Relaxed structures from a DFT study of these cases:
- bis(cyclopentadienyl)ruthenium adsorbed on a full inhibitor layer of butylphosphonic acid (bound by BuPO3H2 → PC4H10O3* + ½ H2; 5.6 per nm²) on bare TiN(100)
- the reaction [C4H9O3P]H* + RuCp2 → [C4H9O3P]Ru(C5H5)* + CpH (RuCp2 = bis(cyclopentadienyl)ruthenium) at a full inhibitor layer of butylphosphonic acid (bound by BuPO3H2 → PC4H10O3* + ½ H2; 5.6 per nm²) on bare TiN(100)
- the reaction RuCp2 → C10H9Ru* + H* (by C-H scission, on the surface's metal atoms; RuCp2 = bis(cyclopentadienyl)ruthenium) at a full inhibitor layer of butylphosphonic acid (bound by BuPO3H2 → PC4H10O3* + ½ H2; 5.6 per nm²) on bare TiN(100)
- the reaction RuCp2 → C10H9Ru* + H* (by C-H scission, with the H going to the surface's N; RuCp2 = bis(cyclopentadienyl)ruthenium) at a full inhibitor layer of butylphosphonic acid (bound by BuPO3H2 → PC4H10O3* + ½ H2; 5.6 per nm²) on bare TiN(100)
- bis(cyclopentadienyl)ruthenium adsorbed on a full inhibitor layer of butylphosphonic acid (bound by BuPO3H2 → PC4H10O3* + ½ H2; 5.6 per nm²), less one molecule per cell, on bare TiN(100)
- the reaction [C4H9O3P]H* + RuCp2 → [C4H9O3P]Ru(C5H5)* + CpH (RuCp2 = bis(cyclopentadienyl)ruthenium) at a full inhibitor layer of butylphosphonic acid (bound by BuPO3H2 → PC4H10O3* + ½ H2; 5.6 per nm²), less one molecule per cell, on bare TiN(100)
- the reaction RuCp2 → C10H9Ru* + H* (by C-H scission, with the H going to the surface's N; RuCp2 = bis(cyclopentadienyl)ruthenium) at a full inhibitor layer of butylphosphonic acid (bound by BuPO3H2 → PC4H10O3* + ½ H2; 5.6 per nm²), less one molecule per cell, on bare TiN(100)
- the reaction RuCp2 → C10H9Ru* + H* (by C-H scission, on the surface's metal atoms; RuCp2 = bis(cyclopentadienyl)ruthenium) at a full inhibitor layer of butylphosphonic acid (bound by BuPO3H2 → PC4H10O3* + ½ H2; 5.6 per nm²), less one molecule per cell, on bare TiN(100)

They can include metastable forms and reference structures, such as a clean host or a free molecule. Learned potentials proposed many of the starting structures, and made any amorphous part.

A slab (C36H90N80O27P9Ti80), relaxed in r2SCAN+rVV10 with the first 80 atoms held:
322
Lattice="13.3585 0 0 0 13.3585 0 0 0 30" pbc="T T F"
N 0 0 6
N 6.679 0 6
Ti 4.676 0.668 6
Ti 11.355 0.668 6
N 2.672 1.336 6
N 9.351 1.336 6
Ti 0.668 2.004 6
Ti 7.347 2.004 6
N 5.343 2.672 6
N 12.023 2.672 6
Ti 3.34 3.34 6
Ti 10.019 3.34 6
N 1.336 4.008 6
N 8.015 4.008 6
Ti 6.011 4.676 6
Ti 12.691 4.676 6
N 4.008 5.343 6
N 10.687 5.343 6
Ti 2.004 6.011 6
Ti 8.683 6.011 6
N 0 6.679 6
N 6.679 6.679 6
Ti 4.676 7.347 6
Ti 11.355 7.347 6
N 2.672 8.015 6
N 9.351 8.015 6
Ti 0.668 8.683 6
Ti 7.347 8.683 6
N 5.343 9.351 6
N 12.023 9.351 6
Ti 3.34 10.019 6
Ti 10.019 10.019 6
N 1.336 10.687 6
N 8.015 10.687 6
Ti 6.011 11.355 6
Ti 12.691 11.355 6
N 4.008 12.023 6
N 10.687 12.023 6
Ti 2.004 12.691 6
Ti 8.683 12.691 6
Ti 0 0 8.112
Ti 6.679 0 8.112
N 4.676 0.668 8.112
N 11.355 0.668 8.112
Ti 2.672 1.336 8.112
Ti 9.351 1.336 8.112
N 0.668 2.004 8.112
N 7.347 2.004 8.112
Ti 5.343 2.672 8.112
Ti 12.023 2.672 8.112
N 3.34 3.34 8.112
N 10.019 3.34 8.112
Ti 1.336 4.008 8.112
Ti 8.015 4.008 8.112
N 6.011 4.676 8.112
N 12.691 4.676 8.112
Ti 4.008 5.343 8.112
Ti 10.687 5.343 8.112
N 2.004 6.011 8.112
N 8.683 6.011 8.112
Ti 0 6.679 8.112
Ti 6.679 6.679 8.112
N 4.676 7.347 8.112
N 11.355 7.347 8.112
Ti 2.672 8.015 8.112
Ti 9.351 8.015 8.112
N 0.668 8.683 8.112
N 7.347 8.683 8.112
Ti 5.343 9.351 8.112
Ti 12.023 9.351 8.112
N 3.34 10.019 8.112
N 10.019 10.019 8.112
Ti 1.336 10.687 8.112
Ti 8.015 10.687 8.112
N 6.011 11.355 8.112
N 12.691 11.355 8.112
Ti 4.008 12.023 8.112
Ti 10.687 12.023 8.112
N 2.004 12.691 8.112
N 8.683 12.691 8.112
Ti 4.676 0.676 10.234
Ti 11.356 0.66 10.228
Ti 0.668 2.007 10.232
Ti 7.353 2.008 10.225
Ti 3.338 3.335 10.226
Ti 10.021 3.34 10.225
N 8.014 4.004 10.25
Ti 6 4.658 10.224
Ti 12.685 4.672 10.226
N 4.002 5.343 10.249
N 10.69 5.344 10.249
Ti 1.995 6.015 10.237
Ti 8.694 5.984 10.212
N 6.679 6.679 10.232
Ti 11.376 7.346 10.221
Ti 4.656 7.35 10.216
N 9.351 8.015 10.233
Ti 0.677 8.684 10.227
Ti 7.332 8.71 10.214
Ti 3.348 10.023 10.239
Ti 10.027 10.038 10.214
Ti 6.012 11.353 10.221
Ti 12.693 11.359 10.231
Ti 2.007 12.688 10.228
Ti 8.681 12.689 10.227
N 0.003 0.001 10.261
N 6.68 0.002 10.257
N 2.671 1.335 10.26
N 9.353 1.335 10.26
N 5.344 2.669 10.259
N 12.022 2.669 10.259
N 1.335 4.009 10.259
N 0.003 6.679 10.259
N 2.67 8.018 10.26
N 5.339 9.351 10.254
N 12.027 9.353 10.252
N 1.34 10.687 10.261
N 8.017 10.691 10.254
N 4.011 12.026 10.263
N 10.688 12.026 10.26
Ti 6.683 6.679 12.21
Ti 9.344 8.014 12.208
N 11.361 0.648 12.291
N 4.672 0.688 12.31
N 0.659 2.02 12.309
N 7.355 1.993 12.292
N 3.344 3.328 12.296
N 10.01 3.355 12.296
N 6.003 4.699 12.307
N 12.691 4.662 12.29
Ti 3.998 5.343 12.338
N 1.995 6.029 12.325
N 8.675 6.028 12.333
N 4.689 7.326 12.287
N 11.333 7.368 12.303
N 0.675 8.668 12.291
N 7.358 8.668 12.339
Ti 12.027 9.355 12.347
N 3.343 10.034 12.328
N 10.023 9.991 12.28
N 6.02 11.336 12.282
N 12.684 11.369 12.308
N 2.014 12.675 12.291
N 8.68 12.708 12.297
Ti 6.692 0.006 12.374
Ti 13.357 0 12.368
Ti 2.68 1.341 12.383
Ti 9.35 1.341 12.369
Ti 5.352 2.682 12.367
Ti 12.027 2.674 12.383
Ti 1.329 4.015 12.359
Ti 8.022 4.022 12.372
Ti 10.67 5.349 12.353
Ti 13.354 6.683 12.386
Ti 2.681 8.019 12.367
Ti 5.364 9.339 12.379
Ti 1.347 10.687 12.382
Ti 8.004 10.671 12.386
Ti 4.014 12.024 12.37
Ti 10.685 12.013 12.393
O 6.53 13.254 14.348
O 2.495 1.212 14.364
O 9.55 1.418 14.442
O 11.841 2.536 14.358
O 7.875 3.94 14.353
O 3.813 5.213 14.408
O 10.817 5.411 14.414
O 13.092 6.594 14.37
O 5.252 9.162 14.379
O 12.229 9.456 14.434
O 1.158 10.567 14.37
O 8.174 10.775 14.364
O 10.497 11.821 14.374
O 0.204 0.088 14.455
O 5.573 2.821 14.469
O 1.505 4.125 14.459
O 2.924 8.105 14.473
O 4.238 12.144 14.464
P 1.315 0.811 15.234
P 10.657 2.143 15.229
P 6.652 3.646 15.2
H 5.153 5.164 15.15
P 11.859 6.237 15.183
H 11.523 8.354 15.181
P 4.041 8.838 15.238
P 13.332 10.175 15.232
P 9.269 11.437 15.193
P 5.36 12.866 15.235
H 8.907 0.185 15.296
H 4.984 1.613 15.334
H 0.854 2.897 15.317
H 10.174 4.224 15.3
P 2.581 4.862 15.256
H 2.261 6.979 15.293
H 3.64 10.95 15.284
H 12.886 12.256 15.328
O 6.014 5.013 15.657
O 11.149 7.549 15.674
H 8.826 8.514 15.738
O 4.827 0.815 15.924
O 0.755 2.11 15.922
O 10.102 3.438 15.913
O 2.044 6.187 15.886
O 3.481 10.152 15.878
O 12.753 11.46 15.921
O 8.777 12.756 15.896
H 6.049 10.855 16.226
H 11.294 0.134 16.296
H 4.797 6.882 16.344
H 0.635 8.159 16.265
H 1.992 12.168 16.282
H 7.445 1.8 16.373
H 3.238 2.881 16.366
H 12.572 4.338 16.362
H 10.627 10.027 16.536
C 11.182 1.167 16.633
C 8.659 9.122 16.631
C 0.495 9.18 16.627
H 7.616 9.445 16.579
C 9.585 10.341 16.589
C 5.917 11.87 16.613
C 1.865 13.195 16.633
C 7.191 2.817 16.691
C 3.094 3.916 16.688
C 12.375 5.372 16.663
C 4.606 7.908 16.662
H 6.916 12.256 16.827
H 2.863 0.223 16.852
H 12.181 1.543 16.864
H 4.081 4.308 16.949
H 13.341 5.813 16.923
H 8.596 6.365 16.882
H 5.59 8.34 16.875
H 1.486 9.569 16.877
H 8.137 3.295 16.955
H 9.488 10.941 17.499
H 5.272 2.411 17.623
H 10.441 5.047 17.578
H 7.135 6.984 17.631
H 11.979 8.772 17.625
H 9.295 0.875 17.656
H 1.179 3.645 17.666
H 2.744 7.554 17.701
H 4.081 11.498 17.705
H 13.353 12.878 17.68
C 8.216 6.901 17.756
C 10.298 1.239 17.879
C 6.257 2.788 17.899
C 2.182 3.994 17.914
C 11.426 5.423 17.857
C 3.742 7.937 17.92
C 8.88 8.266 17.871
C 12.951 9.21 17.861
C 5.082 11.888 17.89
C 1 13.241 17.894
H 9.955 8.132 18.021
H 0.9 0.919 18.234
H 10.196 2.282 18.197
H 2.088 5.039 18.232
H 11.289 6.463 18.168
H 12.768 10.247 18.161
H 4.964 12.922 18.234
H 6.12 3.808 18.278
H 3.62 8.972 18.259
H 6.995 0.896 18.578
H 8.403 6.286 18.64
H 5.907 10.04 18.616
H 1.76 11.374 18.637
H 2.9 2.131 18.702
H 12.159 3.583 18.69
H 4.524 6.079 18.655
H 0.424 7.417 18.71
H 11.064 12.75 18.659
H 8.51 8.801 18.755
C 10.89 0.414 19.016
C 6.835 1.899 18.995
C 11.955 4.607 19.03
C 4.36 7.097 19.033
C 0.205 8.444 19.028
C 5.748 11.061 18.985
C 1.608 12.396 19.008
C 2.737 3.156 19.059
H 6.747 11.466 19.188
H 2.606 12.778 19.249
H 11.877 0.813 19.274
H 7.828 2.268 19.275
H 3.725 3.537 19.338
H 5.354 7.49 19.28
H 1.171 8.892 19.288
H 12.918 5.015 19.355
H 10.033 4.12 19.898
H 4.97 1.401 19.987
H 0.848 2.723 20.037
H 11.697 7.954 20.015
H 9.031 13.305 20.029
H 2.507 6.646 20.065
H 3.941 10.597 20.092
H 13.121 11.951 20.057
C 5.957 1.8 20.233
C 10.981 4.573 20.199
C 12.657 8.422 20.249
C 10.007 0.384 20.255
C 1.831 3.136 20.281
C 3.498 7.051 20.286
C 4.933 11.021 20.271
C 0.753 12.362 20.267
H 9.834 1.392 20.64
H 10.764 5.583 20.558
H 12.45 9.437 20.6
H 0.612 0.009 20.673
H 5.81 2.781 20.694
H 1.674 4.146 20.67
H 3.357 8.051 20.703
H 4.791 12.026 20.677
H 6.405 1.144 20.984
H 11.377 3.997 21.038
H 5.421 10.416 21.038
H 1.213 11.75 21.045
H 2.259 2.532 21.084
H 3.949 6.426 21.06
H 13.107 7.868 21.076
H 10.462 13.155 21.054

A slab (C46H100N80O27P9RuTi80), relaxed in r2SCAN+rVV10 with the first 80 atoms held:
343
Lattice="13.3585 0 0 0 13.3585 0 0 0 32.5" pbc="T T F"
N 0 0 6
N 6.679 0 6
Ti 4.676 0.668 6
Ti 11.355 0.668 6
N 2.672 1.336 6
N 9.351 1.336 6
Ti 0.668 2.004 6
Ti 7.347 2.004 6
N 5.343 2.672 6
N 12.023 2.672 6
Ti 3.34 3.34 6
Ti 10.019 3.34 6
N 1.336 4.008 6
N 8.015 4.008 6
Ti 6.011 4.676 6
Ti 12.691 4.676 6
N 4.008 5.343 6
N 10.687 5.343 6
Ti 2.004 6.011 6
Ti 8.683 6.011 6
N 0 6.679 6
N 6.679 6.679 6
Ti 4.676 7.347 6
Ti 11.355 7.347 6
N 2.672 8.015 6
N 9.351 8.015 6
Ti 0.668 8.683 6
Ti 7.347 8.683 6
N 5.343 9.351 6
N 12.023 9.351 6
Ti 3.34 10.019 6
Ti 10.019 10.019 6
N 1.336 10.687 6
N 8.015 10.687 6
Ti 6.011 11.355 6
Ti 12.691 11.355 6
N 4.008 12.023 6
N 10.687 12.023 6
Ti 2.004 12.691 6
Ti 8.683 12.691 6
Ti 0 0 8.112
Ti 6.679 0 8.112
N 4.676 0.668 8.112
N 11.355 0.668 8.112
Ti 2.672 1.336 8.112
Ti 9.351 1.336 8.112
N 0.668 2.004 8.112
N 7.347 2.004 8.112
Ti 5.343 2.672 8.112
Ti 12.023 2.672 8.112
N 3.34 3.34 8.112
N 10.019 3.34 8.112
Ti 1.336 4.008 8.112
Ti 8.015 4.008 8.112
N 6.011 4.676 8.112
N 12.691 4.676 8.112
Ti 4.008 5.343 8.112
Ti 10.687 5.343 8.112
N 2.004 6.011 8.112
N 8.683 6.011 8.112
Ti 0 6.679 8.112
Ti 6.679 6.679 8.112
N 4.676 7.347 8.112
N 11.355 7.347 8.112
Ti 2.672 8.015 8.112
Ti 9.351 8.015 8.112
N 0.668 8.683 8.112
N 7.347 8.683 8.112
Ti 5.343 9.351 8.112
Ti 12.023 9.351 8.112
N 3.34 10.019 8.112
N 10.019 10.019 8.112
Ti 1.336 10.687 8.112
Ti 8.015 10.687 8.112
N 6.011 11.355 8.112
N 12.691 11.355 8.112
Ti 4.008 12.023 8.112
Ti 10.687 12.023 8.112
N 2.004 12.691 8.112
N 8.683 12.691 8.112
Ti 4.683 0.682 10.239
Ti 11.353 0.665 10.222
Ti 0.672 2.011 10.225
Ti 7.35 2.018 10.239
Ti 3.352 3.339 10.229
Ti 10.011 3.345 10.234
Ti 6.01 4.653 10.228
Ti 12.687 4.672 10.222
N 10.69 5.343 10.25
Ti 1.997 6.01 10.228
Ti 8.69 5.976 10.218
N 6.68 6.679 10.231
Ti 4.659 7.344 10.213
Ti 11.37 7.345 10.224
N 9.349 8.013 10.232
Ti 0.671 8.682 10.217
Ti 7.334 8.71 10.226
N 12.022 9.352 10.248
Ti 3.346 10.019 10.229
Ti 10.021 10.038 10.213
Ti 6.016 11.348 10.226
Ti 12.689 11.358 10.222
Ti 2.006 12.687 10.217
Ti 8.675 12.687 10.234
N 0.002 0.003 10.253
N 6.68 0.004 10.259
N 2.675 1.337 10.255
N 9.35 1.336 10.261
N 5.348 2.67 10.279
N 12.021 2.671 10.254
N 1.34 4.009 10.258
N 8.014 4.004 10.274
N 4.007 5.342 10.254
N 0.002 6.677 10.253
N 2.668 8.015 10.251
N 5.339 9.348 10.256
N 1.336 10.686 10.252
N 8.016 10.689 10.266
N 4.012 12.026 10.252
N 10.685 12.028 10.253
Ti 6.685 6.678 12.212
Ti 9.343 8.018 12.208
Ti 13.356 0.001 12.348
N 4.671 0.69 12.313
N 11.364 0.652 12.278
N 0.663 2.022 12.295
N 7.353 1.999 12.328
N 3.354 3.329 12.293
N 10.008 3.359 12.311
N 6.012 4.701 12.312
N 12.7 4.661 12.286
Ti 10.675 5.349 12.349
N 1.995 6.026 12.306
N 8.679 6.017 12.329
N 4.684 7.327 12.279
N 11.334 7.367 12.31
Ti 2.663 8.013 12.35
N 0.665 8.667 12.278
Ti 12.019 9.354 12.34
N 3.331 10.03 12.31
N 10.022 9.995 12.281
N 6.02 11.324 12.282
N 12.682 11.372 12.296
Ti 3.996 12.012 12.341
N 2.009 12.672 12.277
N 8.676 12.703 12.308
Ti 6.686 0.001 12.368
Ti 2.685 1.339 12.368
Ti 9.355 1.346 12.36
Ti 5.363 2.704 12.429
Ti 12.042 2.673 12.366
Ti 1.34 4.018 12.362
Ti 4.015 5.352 12.378
Ti 13.353 6.683 12.372
N 7.353 8.667 12.366
Ti 5.352 9.332 12.378
Ti 1.336 10.684 12.363
Ti 8.014 10.666 12.418
Ti 10.688 12.021 12.38
Ti 8.01 4.016 12.476
O 2.481 1.208 14.332
O 11.889 2.533 14.339
O 1.133 10.553 14.341
O 10.53 11.903 14.35
O 6.497 13.187 14.327
O 0.188 0.11 14.442
O 9.597 1.425 14.432
O 7.815 3.965 14.449
O 1.579 4.092 14.441
O 3.863 5.25 14.354
O 10.884 5.411 14.417
O 13.152 6.594 14.367
O 2.805 8.087 14.435
O 5.13 9.14 14.384
O 12.187 9.472 14.435
O 8.278 10.717 14.448
O 4.179 12.094 14.398
O 5.549 2.93 14.603
H 8.853 7.104 14.642
H 7.336 6.245 14.876
H 8.942 0.258 15.232
P 1.309 0.828 15.214
P 10.713 2.135 15.213
P 2.696 4.811 15.222
P 11.938 6.213 15.197
H 11.573 8.329 15.217
P 3.895 8.829 15.218
P 13.303 10.195 15.21
H 3.541 10.946 15.209
P 9.333 11.512 15.213
P 5.282 12.844 15.167
H 4.99 1.65 15.252
H 0.945 2.929 15.296
H 10.275 4.208 15.259
H 2.203 6.88 15.307
H 12.938 12.302 15.27
C 8.075 6.873 15.386
H 6.853 8.773 15.411
P 6.714 3.546 15.45
O 11.259 7.52 15.746
O 4.708 0.805 15.755
O 3.349 10.165 15.818
O 8.748 12.832 15.828
O 0.783 2.138 15.899
O 10.166 3.437 15.891
O 2.106 6.09 15.917
O 12.779 11.51 15.876
H 7.416 1.33 15.993
C 7.484 8.103 15.971
H 3.372 2.796 16.214
H 12.715 4.274 16.243
H 5.949 10.841 16.19
H 11.356 0.131 16.297
H 0.578 8.191 16.281
H 1.968 12.174 16.252
O 6.326 4.702 16.396
H 9.491 5.461 16.432
H 4.567 6.89 16.428
H 9.854 9.587 16.521
C 11.268 1.172 16.616
C 7.292 2.246 16.567
C 3.273 3.816 16.588
C 12.53 5.286 16.617
C 8.737 6.209 16.565
C 0.429 9.217 16.627
C 5.793 11.855 16.571
C 1.849 13.2 16.607
C 4.346 7.928 16.696
C 9.887 10.665 16.696
H 2.848 0.223 16.826
H 12.278 1.545 16.793
H 4.286 4.181 16.786
H 0.157 5.723 16.798
H 10.935 10.95 16.79
H 6.783 12.247 16.812
H 8.28 2.58 16.888
H 1.412 9.611 16.892
H 5.295 8.371 17.003
C 7.847 8.222 17.266
H 5.423 1.651 17.495
H 1.4 3.586 17.641
C 8.748 7.141 17.626
H 2.416 7.562 17.613
H 11.877 8.872 17.593
H 3.902 11.488 17.551
H 13.338 12.89 17.647
H 9.468 0.834 17.742
C 6.399 2.023 17.792
H 10.792 4.741 17.794
C 12.863 9.265 17.846
C 4.891 11.865 17.805
C 10.447 1.283 17.899
C 2.433 3.849 17.861
C 11.755 5.234 17.933
C 3.369 8.02 17.868
H 7.543 9.001 17.948
H 8.081 10.831 17.876
C 0.984 13.247 17.866
C 9.145 11.043 17.979
H 10.283 2.339 18.143
Ru 7.346 5.655 18.126
H 3.177 9.073 18.099
H 9.214 12.121 18.136
H 0.89 0.925 18.206
H 12.725 10.307 18.156
H 4.76 12.894 18.151
H 6.215 2.987 18.252
H 2.425 4.865 18.272
H 11.559 6.254 18.284
H 7.086 0.065 18.356
H 9.53 7.246 18.365
H 3.008 1.871 18.464
H 5.662 10.008 18.543
H 12.79 3.475 18.572
H 1.742 11.379 18.595
H 0.298 7.445 18.658
C 6.988 1.053 18.813
H 4.267 6.319 18.786
H 11.38 12.925 18.784
C 2.983 2.878 18.898
H 9.893 9.271 18.943
C 5.471 11.016 18.931
C 12.57 4.471 18.975
C 0.089 8.465 19.002
C 1.587 12.396 18.977
C 11.149 0.6 19.067
H 8.008 1.342 19.069
H 4.027 3.131 19.1
H 0.182 4.963 19.096
C 3.958 7.328 19.083
H 12.116 1.085 19.236
C 9.708 10.318 19.198
H 6.444 11.422 19.222
H 2.583 12.779 19.221
H 8.228 3.192 19.302
H 1.058 8.895 19.273
H 4.882 7.853 19.353
H 10.692 10.737 19.437
C 7.854 4.167 19.564
H 9.716 5.404 19.593
C 8.652 5.338 19.733
H 5.111 0.804 19.889
H 5.648 3.859 19.946
C 6.504 4.511 19.939
H 3.611 10.473 19.912
H 1.162 2.538 20.026
H 2.115 6.705 20.043
H 11.59 7.956 20.009
H 13.115 11.907 20.038
C 6.174 0.951 20.099
C 7.782 6.404 20.127
H 9.408 0.056 20.24
C 2.192 2.86 20.198
C 12.558 8.412 20.235
H 7.86 9.869 20.246
C 4.579 10.914 20.161
C 0.74 12.34 20.24
H 10.984 3.749 20.276
C 11.912 4.322 20.338
C 6.476 5.863 20.286
C 3.032 7.246 20.289
H 8.069 7.426 20.324
C 10.344 0.604 20.357
C 8.809 10.383 20.425
H 2.151 3.857 20.649
H 5.606 6.413 20.596
H 2.747 8.238 20.645
H 12.364 9.413 20.628
H 4.39 11.898 20.597
H 6.508 0.115 20.718
H 10.091 1.622 20.667
H 6.266 1.856 20.703
H 8.569 11.415 20.694
H 0.58 13.339 20.654
H 11.679 5.295 20.78
H 2.636 2.18 20.928
H 5.041 10.293 20.932
H 12.572 3.797 21.032
H 13.024 7.826 21.031
H 1.22 11.732 21.01
H 3.504 6.722 21.125
H 10.902 0.139 21.174
H 9.284 9.918 21.292
